Relaxed point defects in ScNa3Ge2Se6 (P-31c)

Each is one defect in a periodic cell, named by the atoms that it adds and removes. Nearby atoms may have rearranged, and its site needn't be the most stable one. Unless it was free, the lattice is the bulk crystal's, which may come from another functional.

One interstitial Na atom (Ge28Na43Sc14Se84, charge +1), relaxed in r2SCAN+rVV10:
169
Lattice="6.7935 0 -14.8478 3.3968 17.6502 0 16.9839 5.8834 0" pbc="T T T"
Na 6.797 0.007 -14.846
Na 10.241 1.998 -14.662
Na 13.593 7.845 -14.661
Na 20.332 7.868 -14.664
Na 10.198 13.677 -14.658
Na 16.976 13.732 -14.662
Na 23.775 13.735 -14.662
Na 20.37 19.611 -14.663
Se 8.877 3.989 -12.907
Se 15.689 4.003 -12.915
Se 12.471 5.691 -12.924
Se 19.281 5.694 -12.906
Se 9.208 7.947 -12.925
Se 22.803 7.905 -12.857
Se 16.015 7.953 -12.924
Se 12.284 9.89 -12.922
Se 19.08 9.885 -12.912
Se 9.076 11.579 -12.919
Se 15.869 11.584 -12.92
Se 22.664 11.568 -12.911
Se 12.604 13.849 -12.905
Se 19.403 13.838 -12.922
Se 8.925 15.797 -12.86
Se 15.669 15.775 -12.907
Se 22.472 15.773 -12.921
Se 12.431 17.482 -12.858
Se 19.266 17.459 -12.92
Se 16.009 19.722 -12.917
Se 22.805 19.726 -12.91
Ge 10.19 5.88 -12.34
Ge 16.99 5.884 -12.332
Ge 13.59 11.767 -12.335
Ge 20.379 11.77 -12.331
Ge 23.78 17.647 -12.331
Ge 16.989 17.653 -12.329
Ge 10.193 17.649 -12.051
Na 10.203 1.977 -11.114
Sc 6.793 3.946 -11.115
Sc 13.593 3.926 -11.136
Na 6.789 7.847 -11.139
Na 13.591 7.844 -11.143
Na 20.361 7.847 -11.112
Sc 10.19 9.8 -11.14
Sc 16.981 9.809 -11.137
Na 10.202 13.71 -11.112
Na 16.984 13.736 -11.135
Sc 13.609 15.677 -11.111
Sc 20.382 15.688 -11.138
Na 20.38 19.608 -11.138
Sc 23.759 21.559 -11.115
Ge 10.193 5.879 -9.946
Ge 16.986 5.889 -9.939
Ge 13.585 11.761 -9.943
Ge 20.379 11.776 -9.939
Ge 16.989 17.649 -9.937
Ge 23.78 17.642 -9.94
Ge 10.192 17.649 -9.688
Se 11.499 4.002 -9.357
Se 14.706 5.697 -9.353
Se 11.163 7.949 -9.36
Se 8.099 9.879 -9.356
Se 14.893 9.886 -9.358
Se 21.689 9.893 -9.353
Se 11.306 11.569 -9.35
Se 18.097 11.589 -9.358
Se 7.774 13.832 -9.357
Se 21.36 13.839 -9.353
Se 18.292 15.768 -9.353
Se 21.499 17.462 -9.358
Se 17.959 19.721 -9.354
Se 7.783 2.094 -9.274
Se 7.911 5.696 -9.35
Se 17.956 7.958 -9.347
Se 14.562 13.832 -9.346
Se 11.509 15.743 -9.274
Se 7.883 17.462 -9.276
Se 14.704 17.462 -9.35
Se 21.687 21.654 -9.349
Na 6.791 7.845 -7.605
Na 13.56 7.851 -7.636
Na 20.378 7.892 -7.615
Na 10.181 13.693 -7.594
Na 16.993 13.741 -7.608
Na 13.615 19.62 -7.596
Na 20.386 19.584 -7.637
Na 13.564 3.916 -7.253
Na 16.996 9.842 -7.254
Na 6.79 3.95 -7.211
Na 10.183 9.795 -7.24
Na 6.797 15.643 -7.232
Na 13.616 15.684 -7.212
Na 20.385 15.69 -7.242
Se 19.293 6.072 -5.57
Se 15.668 7.791 -5.573
Se 19.394 21.44 -5.574
Se 5.49 1.88 -5.499
Se 9.218 3.814 -5.493
Se 5.677 6.073 -5.491
Se 12.473 6.073 -5.498
Se 8.885 7.767 -5.495
Se 5.817 9.696 -5.495
Se 12.614 9.702 -5.502
Se 19.402 9.704 -5.491
Se 9.079 11.947 -5.49
Se 15.87 11.965 -5.498
Se 5.487 13.641 -5.493
Se 12.284 13.649 -5.49
Se 19.076 13.657 -5.492
Se 9.22 15.576 -5.5
Se 16.013 15.585 -5.488
Se 12.471 17.838 -5.496
Se 19.265 17.839 -5.498
Se 15.678 19.533 -5.491
Ge 16.984 5.884 -5.158
Ge 3.397 5.894 -4.909
Ge 10.188 5.886 -4.911
Ge 6.798 11.759 -4.908
Ge 13.591 11.774 -4.905
Ge 10.191 17.645 -4.908
Ge 16.983 17.655 -4.902
Sc 3.417 1.976 -3.734
Na 6.796 3.927 -3.711
Sc 6.795 7.847 -3.71
Sc 13.568 7.858 -3.738
Na 10.191 9.799 -3.713
Na 16.976 9.826 -3.736
Sc 10.196 13.726 -3.711
Sc 16.986 13.736 -3.707
Na 6.815 15.686 -3.734
Na 13.586 15.691 -3.705
Na 20.389 15.687 -3.709
Sc 13.583 19.609 -3.712
Sc 20.383 19.589 -3.732
Na 16.973 21.559 -3.735
Ge 16.984 5.885 -2.796
Ge 3.396 5.888 -2.517
Ge 10.187 5.882 -2.52
Ge 6.798 11.764 -2.516
Ge 13.586 11.768 -2.512
Ge 10.186 17.651 -2.515
Ge 16.986 17.654 -2.509
Se 1.268 1.856 -1.99
Se 14.746 6.054 -1.989
Se 4.372 15.63 -1.988
Se 4.371 3.809 -1.939
Se 11.167 3.813 -1.932
Se 7.91 6.075 -1.928
Se 4.705 7.762 -1.927
Se 11.507 7.76 -1.942
Se 7.774 9.697 -1.925
Se 14.572 9.686 -1.943
Se 4.513 11.967 -1.936
Se 11.307 11.951 -1.927
Se 18.1 11.956 -1.929
Se 8.097 13.65 -1.936
Se 14.893 13.645 -1.925
Se 11.161 15.582 -1.923
Se 17.969 15.588 -1.924
Se 7.894 17.841 -1.942
Se 14.706 17.844 -1.924
Se 11.487 19.531 -1.933
Se 18.298 19.546 -1.941
Na 6.806 3.923 -0.185
Na 3.403 9.802 -0.187
Na 10.201 9.801 -0.186
Na 16.978 9.86 -0.19
Na 6.842 15.666 -0.184
Na 13.582 15.689 -0.187
Na 16.935 21.54 -0.19

Ge in place of one Sc atom (Ge29Na42Sc13Se84, charge -1), relaxed in r2SCAN+rVV10:
168
Lattice="6.7935 0 -14.8478 3.3968 17.6502 0 16.9839 5.8834 0" pbc="T T T"
Na 10.198 1.937 -14.663
Na 13.59 7.844 -14.655
Na 20.347 7.851 -14.661
Na 10.182 13.731 -14.651
Na 16.986 13.73 -14.652
Na 23.789 13.747 -14.665
Na 20.37 19.613 -14.658
Se 8.949 3.999 -13.014
Se 22.759 7.9 -13.016
Se 22.63 11.634 -13.017
Se 15.684 3.993 -12.91
Se 12.497 5.718 -12.892
Se 19.268 5.702 -12.91
Se 9.221 7.95 -12.917
Se 16.007 7.946 -12.92
Se 12.285 9.887 -12.922
Se 19.073 9.896 -12.909
Se 9.068 11.581 -12.918
Se 15.869 11.579 -12.925
Se 12.609 13.834 -12.928
Se 19.372 13.85 -12.891
Se 15.681 15.771 -12.916
Se 22.478 15.765 -12.909
Se 12.46 17.453 -12.912
Se 19.268 17.471 -12.914
Se 15.996 19.718 -12.912
Se 22.784 19.72 -12.915
Se 25.876 21.62 -12.884
Ge 10.188 5.856 -12.341
Ge 16.988 5.876 -12.33
Ge 13.59 11.767 -12.337
Ge 20.405 11.778 -12.335
Ge 10.167 17.67 -12.335
Ge 16.986 17.654 -12.333
Ge 23.77 17.653 -12.329
Na 10.117 1.998 -11.137
Ge 6.793 3.924 -11.137
Sc 13.574 3.925 -11.134
Na 6.797 7.763 -11.139
Na 13.603 7.848 -11.138
Na 20.454 7.89 -11.131
Sc 10.186 9.791 -11.14
Sc 16.995 9.81 -11.137
Na 10.187 13.712 -11.137
Na 16.976 13.738 -11.134
Sc 13.572 15.695 -11.137
Sc 20.382 15.677 -11.134
Na 20.381 19.609 -11.133
Sc 23.785 21.58 -11.132
Ge 10.165 5.892 -9.935
Ge 16.986 5.883 -9.938
Ge 20.385 11.74 -9.929
Ge 13.587 11.765 -9.942
Ge 16.979 17.645 -9.941
Ge 23.779 17.649 -9.937
Ge 10.209 17.666 -9.93
Se 11.498 4.011 -9.36
Se 17.968 7.949 -9.362
Se 11.197 7.962 -9.385
Se 8.092 9.878 -9.363
Se 14.888 9.88 -9.357
Se 11.304 11.581 -9.357
Se 18.074 11.6 -9.381
Se 14.567 13.834 -9.357
Se 21.346 13.836 -9.358
Se 11.483 15.733 -9.38
Se 7.913 17.454 -9.354
Se 14.697 17.471 -9.362
Se 21.495 17.47 -9.353
Se 17.963 19.713 -9.354
Se 21.68 21.645 -9.351
Se 7.804 2.014 -9.253
Se 14.705 5.696 -9.348
Se 7.937 5.753 -9.258
Se 21.623 9.884 -9.253
Se 7.77 13.832 -9.346
Se 18.288 15.769 -9.347
Na 13.581 7.844 -7.621
Na 20.369 7.821 -7.609
Na 6.77 7.87 -7.611
Na 10.194 13.721 -7.618
Na 16.988 13.729 -7.617
Na 13.613 19.622 -7.608
Na 20.38 19.611 -7.614
Na 6.793 3.922 -7.271
Na 13.591 3.922 -7.252
Na 10.185 9.787 -7.257
Na 17 9.806 -7.259
Na 13.575 15.701 -7.26
Na 20.383 15.69 -7.25
Na 6.801 15.681 -7.248
Se 5.486 1.882 -5.491
Se 9.212 3.814 -5.488
Se 5.679 6.072 -5.49
Se 12.468 6.073 -5.498
Se 19.262 6.057 -5.493
Se 8.879 7.771 -5.484
Se 15.678 7.77 -5.499
Se 5.812 9.702 -5.487
Se 12.607 9.7 -5.499
Se 19.4 9.692 -5.485
Se 9.076 11.949 -5.494
Se 15.871 11.951 -5.498
Se 19.08 13.649 -5.493
Se 5.49 13.652 -5.489
Se 12.284 13.653 -5.495
Se 9.218 15.579 -5.494
Se 16.005 15.582 -5.499
Se 12.476 17.838 -5.484
Se 19.27 17.833 -5.49
Se 15.685 19.536 -5.488
Se 19.399 21.46 -5.491
Ge 3.397 5.879 -4.907
Ge 10.185 5.887 -4.911
Ge 16.977 5.883 -4.91
Ge 6.794 11.769 -4.902
Ge 13.588 11.768 -4.911
Ge 16.985 17.649 -4.908
Ge 10.19 17.655 -4.91
Sc 3.396 1.955 -3.713
Na 6.789 3.925 -3.714
Sc 6.787 7.84 -3.709
Sc 13.586 7.85 -3.716
Na 10.192 9.802 -3.715
Na 16.985 9.806 -3.707
Sc 10.195 13.729 -3.713
Sc 16.989 13.723 -3.715
Na 6.796 15.687 -3.71
Na 13.588 15.692 -3.712
Na 20.389 15.686 -3.707
Sc 13.586 19.617 -3.709
Sc 20.381 19.612 -3.709
Na 16.979 21.577 -3.712
Ge 3.39 5.875 -2.516
Ge 10.185 5.882 -2.518
Ge 16.98 5.885 -2.517
Ge 6.794 11.765 -2.509
Ge 13.589 11.767 -2.518
Ge 10.194 17.65 -2.517
Ge 16.981 17.653 -2.514
Se 1.303 1.879 -1.935
Se 4.378 3.806 -1.936
Se 11.173 3.816 -1.925
Se 7.904 6.07 -1.928
Se 14.696 6.069 -1.941
Se 4.697 7.757 -1.929
Se 11.489 7.767 -1.939
Se 7.776 9.696 -1.925
Se 14.563 9.695 -1.935
Se 4.512 11.954 -1.924
Se 11.306 11.955 -1.933
Se 18.094 11.955 -1.935
Se 8.099 13.65 -1.929
Se 14.89 13.654 -1.944
Se 4.372 15.58 -1.927
Se 11.172 15.578 -1.929
Se 17.968 15.583 -1.935
Se 7.912 17.83 -1.933
Se 14.701 17.837 -1.926
Se 11.491 19.537 -1.931
Se 18.287 19.534 -1.933
Na 6.785 3.927 -0.164
Na 3.391 9.794 -0.172
Na 10.206 9.798 -0.174
Na 16.983 9.799 -0.153
Na 6.793 15.7 -0.176
Na 13.585 15.68 -0.166
Na 16.996 21.57 -0.163

One Na vacancy (Ge28Na41Sc14Se84, charge -1), relaxed in r2SCAN+rVV10:
167
Lattice="6.7935 0 -14.8478 3.3968 17.6502 0 16.9839 5.8834 0" pbc="T T T"
Na 10.284 2.01 -14.671
Na 13.582 7.756 -14.669
Na 20.38 7.838 -14.666
Na 10.192 13.727 -14.67
Na 16.979 13.732 -14.667
Na 23.777 13.728 -14.669
Na 20.285 19.676 -14.669
Se 15.644 4.055 -12.98
Se 12.448 5.641 -12.982
Se 16.071 19.731 -12.984
Se 8.881 4.006 -12.912
Se 19.266 5.697 -12.916
Se 9.203 7.948 -12.914
Se 16.014 7.96 -12.913
Se 22.796 7.951 -12.92
Se 12.282 9.876 -12.929
Se 19.081 9.882 -12.917
Se 9.068 11.582 -12.928
Se 15.87 11.583 -12.916
Se 22.661 11.577 -12.919
Se 12.608 13.832 -12.928
Se 19.399 13.835 -12.918
Se 15.685 15.767 -12.915
Se 22.478 15.765 -12.917
Se 12.481 17.469 -12.927
Se 19.266 17.454 -12.912
Se 22.786 19.728 -12.931
Se 25.878 21.65 -12.926
Ge 10.214 5.88 -12.336
Ge 16.974 5.869 -12.335
Ge 13.585 11.758 -12.342
Ge 20.381 11.766 -12.331
Ge 10.2 17.65 -12.34
Ge 16.977 17.672 -12.337
Ge 23.77 17.661 -12.343
Na 10.233 1.971 -11.166
Sc 13.59 3.925 -11.213
Na 13.571 7.81 -11.166
Na 20.354 19.65 -11.163
Sc 6.805 3.921 -11.137
Na 6.787 7.841 -11.137
Na 20.384 7.838 -11.138
Sc 10.185 9.797 -11.148
Sc 16.984 9.797 -11.137
Na 10.188 13.719 -11.147
Na 16.979 13.737 -11.135
Sc 13.595 15.688 -11.147
Sc 20.377 15.695 -11.138
Sc 23.777 21.576 -11.148
Ge 23.774 17.654 -9.95
Ge 10.193 5.877 -9.946
Ge 16.983 5.885 -9.946
Ge 13.585 11.76 -9.947
Ge 20.382 11.764 -9.937
Ge 10.199 17.648 -9.948
Ge 16.987 17.655 -9.948
Se 7.781 2.066 -9.36
Se 11.508 4.003 -9.368
Se 7.908 5.694 -9.352
Se 14.702 5.69 -9.367
Se 11.161 7.958 -9.363
Se 17.969 7.953 -9.354
Se 8.091 9.885 -9.364
Se 14.885 9.874 -9.363
Se 21.687 9.881 -9.355
Se 11.301 11.576 -9.363
Se 18.097 11.586 -9.357
Se 7.775 13.836 -9.366
Se 14.562 13.83 -9.356
Se 21.36 13.835 -9.354
Se 11.497 15.759 -9.368
Se 18.29 15.767 -9.356
Se 7.917 17.462 -9.36
Se 14.7 17.459 -9.366
Se 21.492 17.476 -9.364
Se 17.956 19.728 -9.368
Se 21.696 21.655 -9.362
Na 6.793 7.838 -7.605
Na 13.582 7.827 -7.619
Na 20.394 7.836 -7.606
Na 10.19 13.722 -7.617
Na 16.986 13.736 -7.611
Na 13.598 19.627 -7.614
Na 20.368 19.623 -7.619
Na 6.8 3.919 -7.222
Na 13.597 3.925 -7.248
Na 10.183 9.792 -7.243
Na 16.986 9.802 -7.247
Na 6.801 15.68 -7.242
Na 13.59 15.707 -7.246
Na 20.382 15.691 -7.242
Se 5.499 1.891 -5.486
Se 9.205 3.818 -5.487
Se 5.679 6.06 -5.489
Se 12.474 6.071 -5.496
Se 19.279 6.072 -5.489
Se 8.883 7.769 -5.498
Se 15.683 7.766 -5.496
Se 5.817 9.685 -5.492
Se 12.612 9.696 -5.504
Se 19.402 9.694 -5.507
Se 9.074 11.946 -5.498
Se 15.869 11.951 -5.503
Se 5.488 13.644 -5.494
Se 12.286 13.653 -5.501
Se 19.074 13.651 -5.5
Se 9.219 15.577 -5.506
Se 16.004 15.585 -5.496
Se 12.477 17.841 -5.506
Se 19.261 17.837 -5.492
Se 15.669 19.541 -5.485
Se 19.406 21.468 -5.488
Ge 3.394 5.88 -4.911
Ge 10.188 5.887 -4.906
Ge 16.997 5.887 -4.909
Ge 6.789 11.755 -4.911
Ge 13.586 11.767 -4.916
Ge 10.195 17.651 -4.912
Ge 16.974 17.66 -4.909
Sc 3.419 1.99 -3.691
Sc 6.801 7.81 -3.689
Sc 13.587 7.842 -3.717
Na 10.188 9.794 -3.714
Na 16.994 9.797 -3.714
Sc 10.188 13.73 -3.721
Sc 16.986 13.729 -3.72
Na 6.805 15.691 -3.717
Na 13.591 15.705 -3.712
Na 20.385 15.683 -3.714
Sc 13.55 19.62 -3.689
Sc 20.38 19.61 -3.712
Na 16.974 21.573 -3.713
Na 6.794 3.929 -3.591
Ge 3.392 5.854 -2.52
Ge 10.17 5.9 -2.515
Ge 16.993 5.888 -2.515
Ge 6.797 11.754 -2.517
Ge 13.586 11.767 -2.523
Ge 10.213 17.657 -2.521
Ge 16.972 17.654 -2.514
Se 1.316 1.877 -1.916
Se 4.383 3.818 -1.919
Se 11.168 3.831 -1.937
Se 7.912 6.069 -1.917
Se 14.708 6.068 -1.935
Se 4.681 7.755 -1.942
Se 11.505 7.772 -1.938
Se 7.767 9.688 -1.916
Se 14.572 9.699 -1.934
Se 11.304 11.949 -1.939
Se 4.513 11.951 -1.932
Se 18.089 11.958 -1.943
Se 8.094 13.646 -1.937
Se 14.885 13.653 -1.939
Se 4.379 15.577 -1.933
Se 11.172 15.567 -1.941
Se 17.961 15.583 -1.934
Se 7.923 17.83 -1.944
Se 14.699 17.853 -1.911
Se 11.483 19.532 -1.923
Se 18.288 19.532 -1.933
Na 3.39 9.786 -0.189
Na 10.193 9.795 -0.185
Na 16.998 9.804 -0.187
Na 6.804 15.701 -0.191
Na 13.582 15.692 -0.185
Na 16.975 21.569 -0.19

Na in place of one Sc atom (Ge28Na43Sc13Se84, charge -2), relaxed in r2SCAN+rVV10:
168
Lattice="6.7935 0 -14.8478 3.3968 17.6502 0 16.9839 5.8834 0" pbc="T T T"
Na 10.212 1.939 -14.662
Na 20.347 7.853 -14.66
Na 23.791 13.749 -14.661
Na 20.372 19.611 -14.653
Na 13.589 7.841 -14.646
Na 10.182 13.734 -14.643
Na 16.995 13.726 -14.643
Se 9.01 3.999 -13.089
Se 22.736 7.845 -13.092
Se 22.598 11.686 -13.094
Se 15.692 3.985 -12.906
Se 12.516 5.735 -12.868
Se 19.273 5.712 -12.901
Se 9.232 7.941 -12.913
Se 16.009 7.941 -12.925
Se 12.281 9.888 -12.934
Se 19.074 9.908 -12.908
Se 9.065 11.585 -12.924
Se 15.863 11.576 -12.936
Se 12.615 13.832 -12.939
Se 19.349 13.855 -12.869
Se 15.688 15.771 -12.921
Se 22.484 15.754 -12.896
Se 12.451 17.45 -12.915
Se 19.273 17.48 -12.912
Se 15.991 19.717 -12.901
Se 22.778 19.718 -12.911
Se 25.881 21.593 -12.865
Ge 10.192 5.832 -12.342
Ge 16.989 5.872 -12.329
Ge 13.586 11.765 -12.344
Ge 20.422 11.792 -12.34
Ge 10.147 17.674 -12.342
Ge 16.99 17.655 -12.331
Ge 23.767 17.655 -12.33
Na 10.063 2.032 -11.136
Na 6.787 3.925 -11.137
Sc 13.569 3.931 -11.128
Na 6.797 7.692 -11.137
Na 13.612 7.848 -11.141
Na 20.513 7.919 -11.133
Sc 10.185 9.784 -11.144
Sc 17.001 9.815 -11.144
Na 10.187 13.707 -11.138
Na 16.974 13.739 -11.137
Sc 13.566 15.7 -11.145
Sc 20.38 15.67 -11.129
Na 20.383 19.608 -11.129
Sc 23.791 21.582 -11.128
Ge 10.149 5.906 -9.926
Ge 16.988 5.887 -9.935
Ge 20.382 11.722 -9.924
Ge 13.589 11.766 -9.948
Ge 16.978 17.647 -9.937
Ge 23.78 17.648 -9.937
Ge 10.23 17.675 -9.926
Se 11.496 4.019 -9.359
Se 11.225 7.97 -9.407
Se 17.978 7.954 -9.37
Se 8.086 9.869 -9.369
Se 14.882 9.876 -9.365
Se 11.307 11.589 -9.365
Se 18.058 11.619 -9.405
Se 14.573 13.832 -9.364
Se 21.338 13.832 -9.357
Se 11.48 15.71 -9.404
Se 7.925 17.446 -9.359
Se 14.694 17.476 -9.373
Se 17.967 19.713 -9.35
Se 14.713 5.694 -9.34
Se 7.766 13.83 -9.337
Se 18.285 15.774 -9.34
Se 21.498 17.472 -9.349
Se 21.675 21.645 -9.349
Se 7.828 1.966 -9.18
Se 7.972 5.801 -9.176
Se 21.56 9.886 -9.175
Na 13.584 7.849 -7.633
Na 20.361 7.811 -7.611
Na 6.768 7.874 -7.609
Na 10.198 13.727 -7.63
Na 16.991 13.723 -7.63
Na 13.615 19.616 -7.611
Na 20.38 19.611 -7.621
Na 6.791 3.924 -7.311
Na 13.578 3.925 -7.26
Na 10.194 9.78 -7.285
Na 17.005 9.826 -7.287
Na 6.798 15.686 -7.255
Na 13.564 15.701 -7.286
Na 20.383 15.686 -7.256
Se 5.488 1.881 -5.492
Se 9.212 3.809 -5.48
Se 5.682 6.073 -5.486
Se 12.46 6.079 -5.501
Se 19.263 6.057 -5.489
Se 8.887 7.781 -5.47
Se 15.687 7.771 -5.506
Se 5.812 9.704 -5.478
Se 12.607 9.7 -5.506
Se 19.388 9.693 -5.479
Se 9.076 11.951 -5.494
Se 15.866 11.953 -5.504
Se 19.082 13.646 -5.498
Se 5.492 13.653 -5.487
Se 12.286 13.659 -5.499
Se 9.222 15.583 -5.492
Se 16.009 15.584 -5.507
Se 12.485 17.832 -5.466
Se 19.268 17.835 -5.487
Se 15.684 19.541 -5.481
Se 19.397 21.458 -5.493
Ge 3.401 5.876 -4.909
Ge 10.181 5.885 -4.908
Ge 16.979 5.881 -4.911
Ge 6.797 11.77 -4.897
Ge 13.585 11.77 -4.916
Ge 16.983 17.65 -4.91
Ge 10.195 17.659 -4.908
Sc 3.397 1.963 -3.714
Na 6.791 3.926 -3.722
Sc 6.792 7.837 -3.704
Sc 13.593 7.852 -3.724
Na 10.19 9.806 -3.715
Na 16.986 9.811 -3.703
Sc 10.198 13.731 -3.714
Sc 16.988 13.721 -3.723
Na 6.796 15.687 -3.71
Na 13.603 15.699 -3.711
Na 20.388 15.688 -3.706
Sc 13.586 19.617 -3.699
Sc 20.382 19.612 -3.708
Na 16.977 21.581 -3.714
Ge 3.389 5.875 -2.518
Ge 10.192 5.885 -2.515
Ge 16.976 5.892 -2.518
Ge 6.8 11.77 -2.503
Ge 13.595 11.768 -2.524
Ge 10.194 17.648 -2.516
Ge 16.981 17.649 -2.516
Se 14.687 6.065 -1.957
Se 14.891 13.661 -1.961
Se 1.305 1.88 -1.935
Se 4.39 3.811 -1.95
Se 11.177 3.819 -1.919
Se 7.91 6.065 -1.922
Se 4.697 7.757 -1.927
Se 11.494 7.773 -1.944
Se 7.773 9.699 -1.921
Se 14.568 9.697 -1.942
Se 4.515 11.956 -1.925
Se 11.312 11.956 -1.936
Se 18.092 11.955 -1.938
Se 8.105 13.655 -1.929
Se 4.366 15.585 -1.933
Se 11.179 15.579 -1.928
Se 17.967 15.581 -1.943
Se 7.91 17.828 -1.936
Se 14.704 17.833 -1.917
Se 11.488 19.538 -1.926
Se 18.285 19.534 -1.934
Na 3.382 9.791 -0.169
Na 10.208 9.799 -0.167
Na 6.793 15.709 -0.17
Na 6.775 3.931 -0.136
Na 16.983 9.802 -0.105
Na 13.593 15.658 -0.137
Na 17.008 21.585 -0.139
